Relaxed crystal structures

Ni6Zn2CN (P4/mmm), relaxed in r2SCAN:
{"group": "P4/mmm", "cell": {"a": 3.728, "c": 7.458}, "sites": [["Ni", "2e", 0, 0.5, 0.5], ["Ni", "2f", 0, 0.5, 0], ["Ni", "2g", 0, 0, 0.2487], ["Zn", "2h", 0.5, 0.5, 0.2484], ["C", "1a", 0, 0, 0], ["N", "1b", 0, 0, 0.5]]}

NiIr2 (P4/mmm), relaxed in r2SCAN:
{"group": "P4/mmm", "cell": {"a": 2.693, "c": 10.766}, "sites": [["Ir", "1a", 0, 0, 0], ["Ni", "2h", 0.5, 0.5, 0.1592], ["Ir", "2g", 0, 0, 0.3224], ["Ir", "1d", 0.5, 0.5, 0.5]]}

Ni2OsIr3 (P4/mmm), relaxed in r2SCAN:
{"group": "P4/mmm", "cell": {"a": 2.695, "c": 10.759}, "sites": [["Ir", "1a", 0, 0, 0], ["Ni", "2h", 0.5, 0.5, 0.1587], ["Ir", "2g", 0, 0, 0.3255], ["Os", "1d", 0.5, 0.5, 0.5]]}

Ni2OsIr3 (P4/mmm), no spin, relaxed in r2SCAN:
{"group": "P4/mmm", "cell": {"a": 2.693, "c": 10.759}, "sites": [["Ir", "1a", 0, 0, 0], ["Ni", "2h", 0.5, 0.5, 0.1587], ["Ir", "2g", 0, 0, 0.3253], ["Os", "1d", 0.5, 0.5, 0.5]]}

NiIr2 (P4/mmm), relaxed in r2SCAN:
{"group": "P4/mmm", "cell": {"a": 7.987, "c": 3.695}, "sites": [["Ni", "1a", 0, 0, 0], ["Ni", "4l", 0.3283, 0, 0], ["Ir", "4j", 0.3328, 0.3328, 0], ["Ni", "1d", 0.5, 0.5, 0.5], ["Ir", "4o", 0.1615, 0.5, 0.5], ["Ir", "4k", 0.1627, 0.1627, 0.5]]}

Ni3Os2Ir4 (P4/mmm), relaxed in r2SCAN:
{"group": "P4/mmm", "cell": {"a": 7.985, "c": 3.677}, "sites": [["Ni", "1a", 0, 0, 0], ["Ni", "4l", 0.3241, 0, 0], ["Os", "4j", 0.3353, 0.3353, 0], ["Ni", "1d", 0.5, 0.5, 0.5], ["Ir", "4o", 0.1631, 0.5, 0.5], ["Ir", "4k", 0.1654, 0.1654, 0.5]]}

Re2Ni3Ir4 (P4/mmm), relaxed in r2SCAN:
{"group": "P4/mmm", "cell": {"a": 8.013, "c": 3.687}, "sites": [["Ni", "1a", 0, 0, 0], ["Ni", "4l", 0.3183, 0, 0], ["Re", "4j", 0.3335, 0.3335, 0], ["Ni", "1d", 0.5, 0.5, 0.5], ["Ir", "4o", 0.1646, 0.5, 0.5], ["Ir", "4k", 0.1664, 0.1664, 0.5]]}
